Relaxed structures from a DFT study of CoCp(CO)2 adsorbed on bare TiN(100)

They can include metastable forms and reference structures, such as a clean host or a free molecule. Learned potentials proposed many of the starting structures, and made any amorphous part.

A slab (C7CoH5N52O2Ti52), relaxed in r2SCAN+rVV10 with the first 52 atoms held:
119
Lattice="10.77 0 0 0 10.77 0 0 0 27" pbc="T T F"
N 0 0 5
Ti 2.071 0.414 5
N 4.142 0.828 5
Ti 6.213 1.243 5
N 8.285 1.657 5
Ti 10.356 2.071 5
N 1.657 2.485 5
Ti 3.728 2.9 5
N 5.799 3.314 5
Ti 7.87 3.728 5
N 9.941 4.142 5
Ti 1.243 4.557 5
N 3.314 4.971 5
Ti 5.385 5.385 5
N 7.456 5.799 5
Ti 9.527 6.213 5
N 0.828 6.628 5
Ti 2.9 7.042 5
N 4.971 7.456 5
Ti 7.042 7.87 5
N 9.113 8.285 5
Ti 0.414 8.699 5
N 2.485 9.113 5
Ti 4.557 9.527 5
N 6.628 9.941 5
Ti 8.699 10.356 5
Ti 0 0 7.112
N 2.071 0.414 7.112
Ti 4.142 0.828 7.112
N 6.213 1.243 7.112
Ti 8.285 1.657 7.112
N 10.356 2.071 7.112
Ti 1.657 2.485 7.112
N 3.728 2.9 7.112
Ti 5.799 3.314 7.112
N 7.87 3.728 7.112
Ti 9.941 4.142 7.112
N 1.243 4.557 7.112
Ti 3.314 4.971 7.112
N 5.385 5.385 7.112
Ti 7.456 5.799 7.112
N 9.527 6.213 7.112
Ti 0.828 6.628 7.112
N 2.9 7.042 7.112
Ti 4.971 7.456 7.112
N 7.042 7.87 7.112
Ti 9.113 8.285 7.112
N 0.414 8.699 7.112
Ti 2.485 9.113 7.112
N 4.557 9.527 7.112
Ti 6.628 9.941 7.112
N 8.699 10.356 7.112
Ti 2.064 0.403 9.216
N 4.14 0.827 9.236
Ti 6.214 1.247 9.22
N 8.284 1.661 9.238
Ti 10.353 2.074 9.216
N 1.655 2.489 9.239
Ti 3.731 2.899 9.221
N 5.799 3.317 9.236
Ti 7.867 3.736 9.219
N 9.94 4.148 9.239
Ti 1.238 4.583 9.214
N 3.313 4.974 9.233
Ti 5.381 5.385 9.222
N 7.461 5.803 9.244
Ti 9.554 6.229 9.23
Ti 2.869 7.043 9.228
N 4.968 7.457 9.241
Ti 7.057 7.874 9.221
Ti 0.411 8.672 9.243
Ti 4.555 9.527 9.219
N 6.628 9.942 9.239
Ti 8.708 10.352 9.22
N 0.83 6.625 9.275
N 9.115 8.286 9.256
N 2.48 9.112 9.261
N 0 10.765 9.258
Ti 4.14 0.836 11.228
Ti 8.28 1.666 11.226
Ti 1.659 2.475 11.225
Ti 5.8 3.32 11.231
Ti 9.944 4.146 11.234
Ti 3.313 4.967 11.22
Ti 7.45 5.798 11.235
Ti 4.985 7.457 11.228
Ti 6.621 9.945 11.233
Ti 10.758 0.044 11.293
N 2.084 0.429 11.329
N 1.248 4.525 11.289
N 2.913 7.045 11.348
Ti 9.084 8.267 11.304
N 0.422 8.679 11.314
Ti 2.513 9.123 11.269
N 8.671 10.388 11.3
N 6.213 1.25 11.374
N 10.354 2.072 11.386
N 3.728 2.902 11.376
N 7.865 3.734 11.375
N 5.383 5.387 11.378
N 9.524 6.207 11.353
N 7.038 7.87 11.376
N 4.557 9.532 11.386
Ti 0.846 6.63 11.521
Co 0.168 8.935 13.21
H 2.173 5.395 13.578
C 1.296 6.025 13.7
C 9.254 8.997 13.696
C 0.883 10.352 13.896
H 10.469 4.488 14.075
C 0.069 5.497 14.243
C 1.425 7.366 14.219
H 2.374 7.874 14.318
O 8.288 9.229 14.307
O 1.304 0.506 14.461
C 10.221 6.457 15.001
C 0.278 7.638 15.016
H 9.258 6.373 15.484
H 0.213 8.411 15.767

A slab (C7CoH5N52O2Ti52), relaxed in r2SCAN+rVV10 with the first 52 atoms held:
119
Lattice="10.77 0 0 0 10.77 0 0 0 27" pbc="T T F"
N 0 0 5
Ti 2.071 0.414 5
N 4.142 0.828 5
Ti 6.213 1.243 5
N 8.285 1.657 5
Ti 10.356 2.071 5
N 1.657 2.485 5
Ti 3.728 2.9 5
N 5.799 3.314 5
Ti 7.87 3.728 5
N 9.941 4.142 5
Ti 1.243 4.557 5
N 3.314 4.971 5
Ti 5.385 5.385 5
N 7.456 5.799 5
Ti 9.527 6.213 5
N 0.828 6.628 5
Ti 2.9 7.042 5
N 4.971 7.456 5
Ti 7.042 7.87 5
N 9.113 8.285 5
Ti 0.414 8.699 5
N 2.485 9.113 5
Ti 4.557 9.527 5
N 6.628 9.941 5
Ti 8.699 10.356 5
Ti 0 0 7.112
N 2.071 0.414 7.112
Ti 4.142 0.828 7.112
N 6.213 1.243 7.112
Ti 8.285 1.657 7.112
N 10.356 2.071 7.112
Ti 1.657 2.485 7.112
N 3.728 2.9 7.112
Ti 5.799 3.314 7.112
N 7.87 3.728 7.112
Ti 9.941 4.142 7.112
N 1.243 4.557 7.112
Ti 3.314 4.971 7.112
N 5.385 5.385 7.112
Ti 7.456 5.799 7.112
N 9.527 6.213 7.112
Ti 0.828 6.628 7.112
N 2.9 7.042 7.112
Ti 4.971 7.456 7.112
N 7.042 7.87 7.112
Ti 9.113 8.285 7.112
N 0.414 8.699 7.112
Ti 2.485 9.113 7.112
N 4.557 9.527 7.112
Ti 6.628 9.941 7.112
N 8.699 10.356 7.112
Ti 2.082 0.409 9.217
N 4.148 0.826 9.24
Ti 6.222 1.222 9.232
N 8.288 1.649 9.241
Ti 10.357 2.071 9.214
N 1.657 2.488 9.236
Ti 3.728 2.9 9.224
N 5.799 3.311 9.236
Ti 7.869 3.729 9.215
N 9.938 4.15 9.241
Ti 1.234 4.577 9.232
N 3.307 4.972 9.24
Ti 5.375 5.39 9.218
N 7.454 5.801 9.24
Ti 9.53 6.251 9.226
N 0.824 6.63 9.249
Ti 2.869 7.043 9.227
N 4.972 7.455 9.242
Ti 7.081 7.887 9.223
Ti 0.374 8.682 9.224
N 2.484 9.114 9.242
Ti 4.587 9.526 9.228
N 6.632 9.938 9.249
Ti 8.695 10.318 9.227
N 0.002 10.768 9.239
N 9.113 8.284 9.272
Ti 0.004 0.004 11.221
Ti 4.151 0.826 11.232
Ti 8.281 1.669 11.225
Ti 1.662 2.482 11.225
Ti 5.795 3.316 11.225
Ti 9.944 4.129 11.225
Ti 3.304 4.973 11.232
Ti 7.453 5.795 11.222
Ti 4.958 7.449 11.224
Ti 2.497 9.119 11.224
N 9.495 6.174 11.301
Ti 0.801 6.647 11.341
N 7.017 7.823 11.301
N 0.438 8.745 11.307
Ti 6.655 9.921 11.343
N 8.731 10.395 11.307
N 2.081 0.418 11.377
N 6.219 1.247 11.37
N 10.359 2.076 11.377
N 3.728 2.899 11.381
N 7.866 3.722 11.377
N 1.237 4.551 11.369
N 5.374 5.38 11.377
N 2.898 7.047 11.368
N 4.557 9.521 11.368
Ti 9.113 8.285 11.751
C 10.264 7.496 13.442
C 7.941 9.04 13.431
O 0.523 6.83 13.471
O 6.927 9.729 13.474
Co 9.052 8.195 14.5
H 8.45 5.851 15.992
H 6.667 7.877 15.974
C 8.674 6.902 16.092
C 7.736 7.966 16.09
H 0.136 6.928 16.189
C 9.975 7.473 16.211
C 8.458 9.194 16.217
H 8.023 10.181 16.21
C 9.842 8.889 16.302
H 10.648 9.599 16.396

A slab (C7CoH5N52O2Ti52), relaxed in rev-vdW-DF2 with the first 52 atoms held:
119
Lattice="10.7851 0 0 0 10.7851 0 0 0 27.0378" pbc="T T F"
N 0 0 5.007
Ti 2.074 0.415 5.007
N 4.148 0.829 5.007
Ti 6.222 1.245 5.007
N 8.297 1.659 5.007
Ti 10.37 2.074 5.007
N 1.659 2.489 5.007
Ti 3.733 2.904 5.007
N 5.807 3.319 5.007
Ti 7.881 3.733 5.007
N 9.955 4.148 5.007
Ti 1.245 4.563 5.007
N 3.319 4.978 5.007
Ti 5.393 5.393 5.007
N 7.466 5.807 5.007
Ti 9.54 6.222 5.007
N 0.829 6.637 5.007
Ti 2.904 7.052 5.007
N 4.978 7.466 5.007
Ti 7.052 7.881 5.007
N 9.126 8.297 5.007
Ti 0.415 8.711 5.007
N 2.489 9.126 5.007
Ti 4.563 9.54 5.007
N 6.637 9.955 5.007
Ti 8.711 10.37 5.007
Ti 0 0 7.122
N 2.074 0.415 7.122
Ti 4.148 0.829 7.122
N 6.222 1.245 7.122
Ti 8.297 1.659 7.122
N 10.37 2.074 7.122
Ti 1.659 2.489 7.122
N 3.733 2.904 7.122
Ti 5.807 3.319 7.122
N 7.881 3.733 7.122
Ti 9.955 4.148 7.122
N 1.245 4.563 7.122
Ti 3.319 4.978 7.122
N 5.393 5.393 7.122
Ti 7.466 5.807 7.122
N 9.54 6.222 7.122
Ti 0.829 6.637 7.122
N 2.904 7.052 7.122
Ti 4.978 7.466 7.122
N 7.052 7.881 7.122
Ti 9.126 8.297 7.122
N 0.415 8.711 7.122
Ti 2.489 9.126 7.122
N 4.563 9.54 7.122
Ti 6.637 9.955 7.122
N 8.711 10.37 7.122
Ti 2.066 0.404 9.227
N 4.146 0.828 9.249
Ti 6.222 1.249 9.228
Ti 10.367 2.076 9.226
Ti 3.736 2.903 9.229
N 5.807 3.322 9.25
Ti 7.878 3.74 9.228
Ti 1.239 4.588 9.223
N 3.317 4.981 9.246
Ti 5.388 5.392 9.23
Ti 9.566 6.238 9.241
Ti 2.873 7.053 9.238
Ti 7.067 7.885 9.231
Ti 4.561 9.54 9.227
Ti 8.72 10.366 9.231
N 8.296 1.662 9.251
N 1.658 2.492 9.251
N 9.954 4.154 9.252
N 7.471 5.811 9.257
N 0.83 6.635 9.289
N 4.975 7.467 9.253
N 9.127 8.297 9.265
Ti 0.41 8.686 9.257
N 2.484 9.124 9.273
N 6.637 9.956 9.251
N 0 10.78 9.268
Ti 4.146 0.837 11.242
Ti 8.29 1.667 11.241
Ti 1.662 2.481 11.237
Ti 5.807 3.324 11.245
Ti 9.957 4.151 11.248
Ti 3.319 4.974 11.234
Ti 7.461 5.805 11.249
Ti 4.991 7.467 11.241
Ti 6.629 9.96 11.246
Ti 10.775 0.043 11.302
N 1.25 4.529 11.305
Ti 9.093 8.28 11.317
N 0.42 8.694 11.328
Ti 2.518 9.137 11.282
N 8.684 10.402 11.322
N 2.086 0.429 11.351
N 6.221 1.252 11.388
N 10.369 2.075 11.4
N 3.733 2.905 11.39
N 7.876 3.739 11.39
N 5.39 5.395 11.392
N 9.535 6.214 11.37
N 2.919 7.056 11.362
N 7.046 7.881 11.39
N 4.564 9.546 11.4
Ti 0.847 6.638 11.514
Co 0.162 8.917 13.225
H 2.224 5.405 13.586
C 1.328 6.02 13.713
C 9.24 8.949 13.711
C 0.837 10.355 13.944
H 10.543 4.435 14.064
C 0.103 5.458 14.241
C 1.429 7.36 14.252
H 2.375 7.886 14.367
O 8.286 9.179 14.355
O 1.233 0.497 14.536
C 10.242 6.403 15.009
C 0.264 7.601 15.044
H 9.271 6.293 15.488
H 0.174 8.372 15.806

A slab (C7CoH5N52O2Ti52), relaxed in vdW-DF2 with the first 52 atoms held:
119
Lattice="11.0371 0 0 0 11.0371 0 0 0 27.6696" pbc="T T F"
N 0 0 5.124
Ti 2.122 0.424 5.124
N 4.245 0.849 5.124
Ti 6.367 1.274 5.124
N 8.491 1.698 5.124
Ti 10.613 2.122 5.124
N 1.698 2.547 5.124
Ti 3.821 2.972 5.124
N 5.943 3.396 5.124
Ti 8.065 3.821 5.124
N 10.188 4.245 5.124
Ti 1.274 4.67 5.124
N 3.396 5.094 5.124
Ti 5.519 5.519 5.124
N 7.641 5.943 5.124
Ti 9.763 6.367 5.124
N 0.849 6.792 5.124
Ti 2.972 7.217 5.124
N 5.094 7.641 5.124
Ti 7.217 8.065 5.124
N 9.339 8.491 5.124
Ti 0.424 8.915 5.124
N 2.547 9.339 5.124
Ti 4.67 9.763 5.124
N 6.792 10.188 5.124
Ti 8.915 10.613 5.124
Ti 0 0 7.288
N 2.122 0.424 7.288
Ti 4.245 0.849 7.288
N 6.367 1.274 7.288
Ti 8.491 1.698 7.288
N 10.613 2.122 7.288
Ti 1.698 2.547 7.288
N 3.821 2.972 7.288
Ti 5.943 3.396 7.288
N 8.065 3.821 7.288
Ti 10.188 4.245 7.288
N 1.274 4.67 7.288
Ti 3.396 5.094 7.288
N 5.519 5.519 7.288
Ti 7.641 5.943 7.288
N 9.763 6.367 7.288
Ti 0.849 6.792 7.288
N 2.972 7.217 7.288
Ti 5.094 7.641 7.288
N 7.217 8.065 7.288
Ti 9.339 8.491 7.288
N 0.424 8.915 7.288
Ti 2.547 9.339 7.288
N 4.67 9.763 7.288
Ti 6.792 10.188 7.288
N 8.915 10.613 7.288
Ti 6.362 1.28 9.438
Ti 10.606 2.143 9.444
Ti 3.82 2.972 9.436
Ti 1.246 4.671 9.447
Ti 4.655 9.759 9.445
Ti 8.932 10.606 9.441
N 0 0.007 9.489
Ti 2.112 0.402 9.46
N 4.242 0.846 9.476
N 8.485 1.7 9.47
N 1.698 2.55 9.476
N 5.944 3.399 9.473
Ti 8.078 3.846 9.454
N 10.184 4.245 9.487
N 3.397 5.096 9.48
Ti 5.546 5.52 9.455
N 7.646 5.945 9.494
Ti 9.755 6.361 9.462
N 0.848 6.786 9.489
Ti 2.968 7.228 9.462
N 5.099 7.638 9.487
Ti 7.224 8.044 9.456
N 9.344 8.492 9.503
Ti 0.434 8.911 9.498
N 2.544 9.333 9.5
N 6.791 10.185 9.479
Ti 4.241 0.852 11.511
Ti 8.46 1.685 11.496
Ti 1.713 2.572 11.508
Ti 5.934 3.397 11.503
Ti 3.408 5.1 11.509
Ti 0.837 6.704 11.543
Ti 5.113 7.627 11.525
Ti 6.778 10.189 11.507
Ti 11.029 0.099 11.574
N 2.132 0.462 11.597
N 6.362 1.274 11.637
N 3.823 2.971 11.638
N 8.038 3.79 11.57
Ti 10.17 4.231 11.649
N 1.288 4.657 11.635
Ti 7.687 5.944 11.62
N 9.777 6.37 11.562
N 2.986 7.199 11.643
Ti 9.312 8.521 11.582
N 0.428 8.877 11.568
Ti 2.582 9.316 11.605
N 8.891 10.635 11.592
N 10.606 2.121 11.658
N 5.52 5.51 11.655
N 7.226 8.073 11.659
N 4.664 9.763 11.65
Co 0.437 9.318 13.438
H 9.529 3.397 14.148
C 9.589 4.478 14.101
H 7.404 5.039 14.218
C 8.437 5.367 14.199
C 1.945 9.69 14.313
C 10.106 9.871 14.417
C 10.724 5.23 14.521
H 0.689 4.841 14.636
C 8.901 6.62 14.65
C 10.31 6.544 14.829
H 8.286 7.485 14.856
O 2.832 10.03 14.995
O 9.244 10.327 15.059
H 10.944 7.329 15.213
